Relaxed surfaces of Sc7V9O24 (P1)

Miller indices refer to the conventional cell with roughly a = 8.3 Å, b = 8.3 Å, c = 8.3 Å, alpha = 109.8°, beta = 109.6°, gamma = 108.6°. A slab's termination, or an adsorbate's site, needn't be the most stable one. Unless it was free, the lattice is the bulk crystal's, which may come from another functional.

A (11-3) slab with H2O added as an adsorbate (H2O73Sc21V27, net moment 54 μB), relaxed in r2SCAN+U with the first 40 atoms held:
123
Lattice="13.4706 0 0 -6.6841 11.8056 0 0 0 22.4366" pbc="T T F"
O 3.292 6.17 6.248
O 1.642 8.918 6.243
O 4.762 9.004 6.34
O -0.046 5.907 6.445
O 9.739 0.054 6.498
O 8.289 2.923 6.592
O -1.78 3.264 6.617
O 9.703 6.069 6.584
O 6.519 6.327 6.628
O 6.721 0.262 6.699
O 1.278 3.265 6.714
O 8.124 8.673 6.752
Sc 10.113 1.974 6.996
Sc 7.977 4.966 6.98
Sc -1.871 5.324 7.016
V 4.832 5.46 7.11
Sc 0.141 7.848 7.067
V 3.201 8.061 7.085
V 4.567 10.79 7.115
V 6.6 2.103 7.169
V -0.242 2.234 7.227
Sc 1.762 5.216 7.223
V -3.659 7.921 7.224
V 6.265 8.172 7.335
Sc 1.507 10.698 7.263
O 1.37 0.855 7.511
O 4.548 1.344 7.521
V 2.819 2.333 7.462
O -3.214 10.064 7.539
Sc -5.236 10.606 7.469
V -1.55 11.19 7.468
O 6.163 4.017 7.717
O 11.834 0.856 7.805
O -1.795 7.342 7.842
O 3.511 4.131 7.902
O -0.326 9.709 7.896
O 6.26 10.239 7.977
O 1.644 7.136 8.178
O 4.623 7.131 8.219
O 3.215 9.851 8.22
O 9.834 2.228 8.962
O -1.993 4.908 9.002
O 8.419 5.018 8.957
O 6.738 1.894 9.161
O -0.21 2.442 9.228
O -3.872 7.912 9.199
O 2.843 2.152 9.444
O 1.347 4.721 9.371
O 6.785 8.083 9.36
O -1.742 11.229 9.436
O 1.291 11.168 9.402
O -5.083 10.727 9.462
V 11.575 1.335 9.735
Sc 4.786 1.441 9.743
Sc 6.724 3.936 9.724
Sc -3.232 9.829 9.733
Sc 1.172 0.953 9.761
V -2.11 6.908 9.773
V 3.156 4.059 9.947
V -0.181 9.975 9.929
V 6.5 9.975 9.939
V 9.92 4.056 9.964
V -0.434 4.213 10.101
V 5.078 7.187 10.099
V 2.918 10.102 10.119
Sc 8.431 1.202 10.168
Sc 1.511 6.666 10.157
Sc 8.196 6.78 10.168
O 1.452 8.735 10.398
O 4.639 9.125 10.428
O 12.891 0.113 10.504
O 3.491 6.012 10.45
O -1.666 8.705 10.517
O 4.932 3.387 10.565
O -0.471 6.249 10.63
O 10.194 0.139 10.656
O 6.386 5.788 10.65
O 11.354 3.057 10.893
O 8.313 3.227 10.937
O 10.016 5.915 10.919
O 4.627 0.988 11.718
O 1.633 1.072 11.741
O -3.533 10.191 11.713
O 6.803 9.762 11.9
O -0.114 10.326 11.863
O 2.859 3.953 11.977
O 0.052 4.17 12.019
O 8.092 0.737 12.186
O 7.994 7.277 12.171
O 1.67 6.733 12.367
Sc 1.182 8.805 12.395
Sc 4.84 9.329 12.42
O 2.843 9.963 12.393
Sc 3.521 5.811 12.468
O 5.017 7.296 12.457
V 4.602 2.909 12.599
V -0.395 6.069 12.634
V -1.839 9.268 12.558
Sc 0.002 0.022 12.674
V 9.993 0.227 12.677
V 6.585 5.898 12.666
V 6.175 0.312 12.761
Sc 1.451 2.777 12.846
V -1.721 3.218 12.786
V 9.724 6.183 12.826
Sc -4.861 9.206 12.83
V 3.167 0.138 12.873
Sc 8.201 2.85 12.919
O -0.533 7.916 13.131
O 10.116 2.116 13.229
O 5.159 4.745 13.177
O 8.21 4.913 13.243
O -2.042 5.161 13.225
O -0.395 1.966 13.345
O 6.311 2.184 13.298
O -3.267 7.999 13.29
O 4.925 11.222 13.262
O -1.878 10.968 13.561
O 3.256 1.977 13.686
O -5.094 11.031 13.707
H 2.574 3.009 14.87
O 1.832 3.679 14.914
H 1.25 3.417 15.633

A (11-3) slab with H2O added as an adsorbate (H2O73Sc21V27, net moment 54 μB), relaxed in r2SCAN+U with the first 40 atoms held:
123
Lattice="13.4706 0 0 -6.6841 11.8056 0 0 0 22.4366" pbc="T T F"
O 3.292 6.17 6.248
O 1.642 8.918 6.243
O 4.762 9.004 6.34
O -0.046 5.907 6.445
O 9.739 0.054 6.498
O 8.289 2.923 6.592
O -1.78 3.264 6.617
O 9.703 6.069 6.584
O 6.519 6.327 6.628
O 6.721 0.262 6.699
O 1.278 3.265 6.714
O 8.124 8.673 6.752
Sc 10.113 1.974 6.996
Sc 7.977 4.966 6.98
Sc -1.871 5.324 7.016
V 4.832 5.46 7.11
Sc 0.141 7.848 7.067
V 3.201 8.061 7.085
V 4.567 10.79 7.115
V 6.6 2.103 7.169
V -0.242 2.234 7.227
Sc 1.762 5.216 7.223
V -3.659 7.921 7.224
V 6.265 8.172 7.335
Sc 1.507 10.698 7.263
O 1.37 0.855 7.511
O 4.548 1.344 7.521
V 2.819 2.333 7.462
O -3.214 10.064 7.539
Sc -5.236 10.606 7.469
V -1.55 11.19 7.468
O 6.163 4.017 7.717
O 11.834 0.856 7.805
O -1.795 7.342 7.842
O 3.511 4.131 7.902
O -0.326 9.709 7.896
O 6.26 10.239 7.977
O 1.644 7.136 8.178
O 4.623 7.131 8.219
O 3.215 9.851 8.22
O 9.833 2.227 8.962
O -1.987 4.907 9.002
O 8.423 5.011 8.954
O 6.736 1.893 9.162
O -0.213 2.446 9.225
O -3.87 7.916 9.199
O 2.839 2.154 9.443
O 1.348 4.723 9.371
O 6.786 8.083 9.357
O -1.749 11.228 9.439
O 1.291 11.168 9.404
O -5.086 10.727 9.46
Sc 1.163 0.95 9.731
V 11.573 1.337 9.736
Sc 4.785 1.441 9.746
Sc 6.723 3.934 9.726
V -2.107 6.911 9.771
Sc -3.241 9.834 9.759
V 3.156 4.06 9.947
V -0.183 9.978 9.931
V 6.502 9.974 9.94
V 9.925 4.053 9.964
V -0.429 4.215 10.108
V 5.083 7.191 10.098
V 2.921 10.102 10.121
Sc 8.429 1.201 10.172
Sc 1.511 6.67 10.156
Sc 8.2 6.775 10.152
O 3.491 6.016 10.438
O 1.452 8.737 10.401
O 4.642 9.129 10.434
O 12.889 0.113 10.496
O -1.669 8.707 10.521
O 4.928 3.389 10.568
O 6.387 5.784 10.644
O -0.468 6.251 10.632
O 10.193 0.14 10.657
O 11.36 3.057 10.896
O 8.314 3.226 10.94
O 10.022 5.909 10.909
O 4.642 0.991 11.72
O 1.637 1.053 11.705
O -3.549 10.188 11.745
O 6.809 9.766 11.901
O -0.117 10.33 11.866
O 2.857 3.971 11.985
O 0.065 4.172 12.027
O 8.005 7.264 12.147
O 8.093 0.739 12.193
Sc 3.536 5.829 12.448
O 1.681 6.738 12.374
O 5.032 7.297 12.436
Sc 1.183 8.812 12.398
Sc 4.851 9.33 12.432
O 2.849 9.962 12.399
V 4.595 2.917 12.611
V -0.398 6.072 12.634
V -1.845 9.273 12.561
Sc -0.006 0.024 12.658
V 9.993 0.23 12.679
V 6.591 5.9 12.663
V 6.175 0.316 12.774
Sc 1.491 2.714 12.797
V -1.704 3.216 12.791
V 9.729 6.168 12.812
V 3.169 0.149 12.866
Sc 8.203 2.848 12.923
Sc -4.894 9.145 12.878
O -0.529 7.919 13.134
O 10.126 2.117 13.229
O 5.16 4.753 13.177
O 8.215 4.912 13.244
O -2.035 5.157 13.224
O -0.359 1.974 13.345
O 6.31 2.19 13.308
O -3.252 7.976 13.275
O 4.931 11.231 13.258
O 3.211 1.988 13.648
O -1.878 10.97 13.574
O -5.108 11.093 13.733
O 7.773 8.996 15.01
H -5.505 9.976 14.964
H 8.358 8.615 15.671

A (11-3) slab with H2O added as an adsorbate (H2O73Sc21V27, net moment 54 μB), relaxed in r2SCAN+U with the first 40 atoms held:
123
Lattice="13.4706 0 0 -6.6841 11.8056 0 0 0 22.4366" pbc="T T F"
O 3.292 6.17 6.248
O 1.642 8.918 6.243
O 4.762 9.004 6.34
O -0.046 5.907 6.445
O 9.739 0.054 6.498
O 8.289 2.923 6.592
O -1.78 3.264 6.617
O 9.703 6.069 6.584
O 6.519 6.327 6.628
O 6.721 0.262 6.699
O 1.278 3.265 6.714
O 8.124 8.673 6.752
Sc 10.113 1.974 6.996
Sc 7.977 4.966 6.98
Sc -1.871 5.324 7.016
V 4.832 5.46 7.11
Sc 0.141 7.848 7.067
V 3.201 8.061 7.085
V 4.567 10.79 7.115
V 6.6 2.103 7.169
V -0.242 2.234 7.227
Sc 1.762 5.216 7.223
V -3.659 7.921 7.224
V 6.265 8.172 7.335
Sc 1.507 10.698 7.263
O 1.37 0.855 7.511
O 4.548 1.344 7.521
V 2.819 2.333 7.462
O -3.214 10.064 7.539
Sc -5.236 10.606 7.469
V -1.55 11.19 7.468
O 6.163 4.017 7.717
O 11.834 0.856 7.805
O -1.795 7.342 7.842
O 3.511 4.131 7.902
O -0.326 9.709 7.896
O 6.26 10.239 7.977
O 1.644 7.136 8.178
O 4.623 7.131 8.219
O 3.215 9.851 8.22
O 9.822 2.219 8.951
O -2.005 4.917 8.995
O 8.414 5.019 8.955
O 6.73 1.894 9.159
O -0.208 2.426 9.218
O -3.861 7.902 9.202
O 2.85 2.151 9.445
O 1.348 4.722 9.36
O 6.789 8.084 9.365
O -1.749 11.229 9.444
O 1.284 11.172 9.397
O -5.078 10.741 9.471
V 11.571 1.32 9.729
Sc 4.783 1.435 9.738
Sc 6.73 3.941 9.717
Sc -3.234 9.815 9.731
Sc 1.184 0.969 9.81
V -2.086 6.895 9.788
V 3.142 4.058 9.949
V -0.182 9.977 9.926
V 6.505 9.978 9.947
V 9.914 4.047 9.96
V -0.447 4.202 10.042
V 5.079 7.182 10.102
V 2.914 10.101 10.115
Sc 8.427 1.203 10.161
Sc 1.516 6.677 10.161
Sc 8.206 6.776 10.17
O 1.438 8.755 10.375
O 4.639 9.123 10.428
O 12.902 0.125 10.533
O 3.507 5.984 10.452
O -1.661 8.698 10.527
O 4.939 3.382 10.573
O 10.188 0.135 10.654
O 6.391 5.785 10.653
O -0.449 6.236 10.689
O 11.308 3.015 10.869
O 8.298 3.224 10.934
O 10.021 5.903 10.918
O 4.569 1.036 11.741
O -3.557 10.13 11.709
O 1.651 1.138 11.814
O -0.006 4.058 11.879
O 6.802 9.761 11.908
O -0.141 10.329 11.87
O 2.866 3.92 11.99
O 8.053 0.738 12.168
O 8 7.266 12.173
O 1.756 6.818 12.296
Sc 1.179 8.804 12.384
Sc 4.838 9.33 12.419
O 2.84 9.976 12.384
V 4.644 2.96 12.541
Sc 3.511 5.806 12.483
O 5.022 7.291 12.461
V -1.847 9.205 12.566
Sc 0.003 0.053 12.693
V 9.974 0.209 12.675
V 6.146 0.294 12.74
V 6.608 5.913 12.665
V -0.209 5.959 12.722
V 3.118 0.079 12.818
V -1.762 3.197 12.754
V 9.78 6.135 12.839
Sc -4.874 9.171 12.841
Sc 8.185 2.837 12.917
Sc 1.328 2.967 12.963
O -0.488 7.876 13.125
O 10.073 2.094 13.23
O 5.18 4.739 13.173
O 8.217 4.9 13.238
O -2.039 5.089 13.212
O 6.277 2.159 13.327
O -3.262 7.975 13.314
O 4.921 11.231 13.253
O -0.418 1.975 13.388
O -1.952 10.988 13.539
O -5.09 11.024 13.712
O 3.219 2.022 13.836
O 0.959 4.837 14.088
H 3.515 1.947 14.748
H 0.654 4.853 14.999

A (11-3) slab with NH3 added as an adsorbate (H3NO72Sc21V27, net moment 54 μB), relaxed in r2SCAN+U with the first 40 atoms held:
124
Lattice="13.4706 0 0 -6.6841 11.8056 0 0 0 22.4366" pbc="T T F"
O 3.292 6.17 6.248
O 1.642 8.918 6.243
O 4.762 9.004 6.34
O -0.046 5.907 6.445
O 9.739 0.054 6.498
O 8.289 2.923 6.592
O -1.78 3.264 6.617
O 9.703 6.069 6.584
O 6.519 6.327 6.628
O 6.721 0.262 6.699
O 1.278 3.265 6.714
O 8.124 8.673 6.752
Sc 10.113 1.974 6.996
Sc 7.977 4.966 6.98
Sc -1.871 5.324 7.016
V 4.832 5.46 7.11
Sc 0.141 7.848 7.067
V 3.201 8.061 7.085
V 4.567 10.79 7.115
V 6.6 2.103 7.169
V -0.242 2.234 7.227
Sc 1.762 5.216 7.223
V -3.659 7.921 7.224
V 6.265 8.172 7.335
Sc 1.507 10.698 7.263
O 1.37 0.855 7.511
O 4.548 1.344 7.521
V 2.819 2.333 7.462
O -3.214 10.064 7.539
Sc -5.236 10.606 7.469
V -1.55 11.19 7.468
O 6.163 4.017 7.717
O 11.834 0.856 7.805
O -1.795 7.342 7.842
O 3.511 4.131 7.902
O -0.326 9.709 7.896
O 6.26 10.239 7.977
O 1.644 7.136 8.178
O 4.623 7.131 8.219
O 3.215 9.851 8.22
O 9.833 2.227 8.962
O -1.993 4.908 9.003
O 8.419 5.018 8.958
O 6.738 1.895 9.161
O -0.212 2.443 9.227
O -3.872 7.912 9.2
O 2.844 2.152 9.444
O 1.346 4.721 9.37
O 6.787 8.082 9.358
O -1.742 11.229 9.435
O 1.291 11.168 9.402
O -5.082 10.728 9.463
V 11.574 1.335 9.734
Sc 4.787 1.442 9.743
Sc 6.722 3.936 9.726
Sc -3.231 9.831 9.735
Sc 1.171 0.956 9.767
V -2.11 6.909 9.773
V 3.153 4.055 9.949
V -0.181 9.975 9.929
V 6.501 9.977 9.938
V 9.92 4.055 9.965
V -0.432 4.209 10.105
V 5.082 7.19 10.095
V 2.918 10.102 10.118
Sc 8.429 1.202 10.17
Sc 1.51 6.665 10.154
Sc 8.197 6.78 10.169
O 3.492 6.013 10.436
O 1.453 8.733 10.397
O 4.64 9.126 10.425
O 12.888 0.11 10.5
O -1.667 8.703 10.517
O 4.929 3.389 10.567
O -0.469 6.249 10.629
O 10.193 0.139 10.657
O 6.385 5.788 10.652
O 11.351 3.055 10.894
O 8.311 3.228 10.939
O 10.017 5.915 10.922
O 4.637 0.983 11.714
O 1.617 1.081 11.742
O -3.527 10.2 11.715
O 6.805 9.764 11.898
O -0.113 10.324 11.862
O 2.854 3.959 11.986
O 0.048 4.169 12.022
O 8.092 0.737 12.189
O 7.995 7.277 12.172
Sc 3.532 5.819 12.444
O 1.68 6.731 12.375
Sc 1.182 8.804 12.393
Sc 4.842 9.332 12.417
O 2.842 9.961 12.393
O 5.024 7.3 12.456
V 4.594 2.905 12.607
V -0.409 6.064 12.629
V -1.837 9.273 12.563
Sc 0.003 0.027 12.669
V 9.993 0.227 12.678
V 6.587 5.897 12.67
V 6.174 0.31 12.767
V -1.719 3.211 12.787
V 9.72 6.186 12.827
Sc -4.859 9.212 12.828
V 3.165 0.156 12.867
Sc 1.472 2.783 12.889
Sc 8.197 2.847 12.92
O -0.531 7.912 13.137
O 10.114 2.116 13.234
O 5.154 4.749 13.186
O 8.208 4.914 13.248
O -2.043 5.161 13.234
O 6.309 2.184 13.307
O -3.269 8 13.293
O 4.924 11.22 13.264
O -0.403 1.961 13.354
O -1.865 10.962 13.569
O 3.244 1.967 13.661
O -5.091 11.034 13.705
N 1.411 3.643 15.112
H 2.322 3.343 15.449
H 0.718 3.034 15.537
H 1.233 4.579 15.456
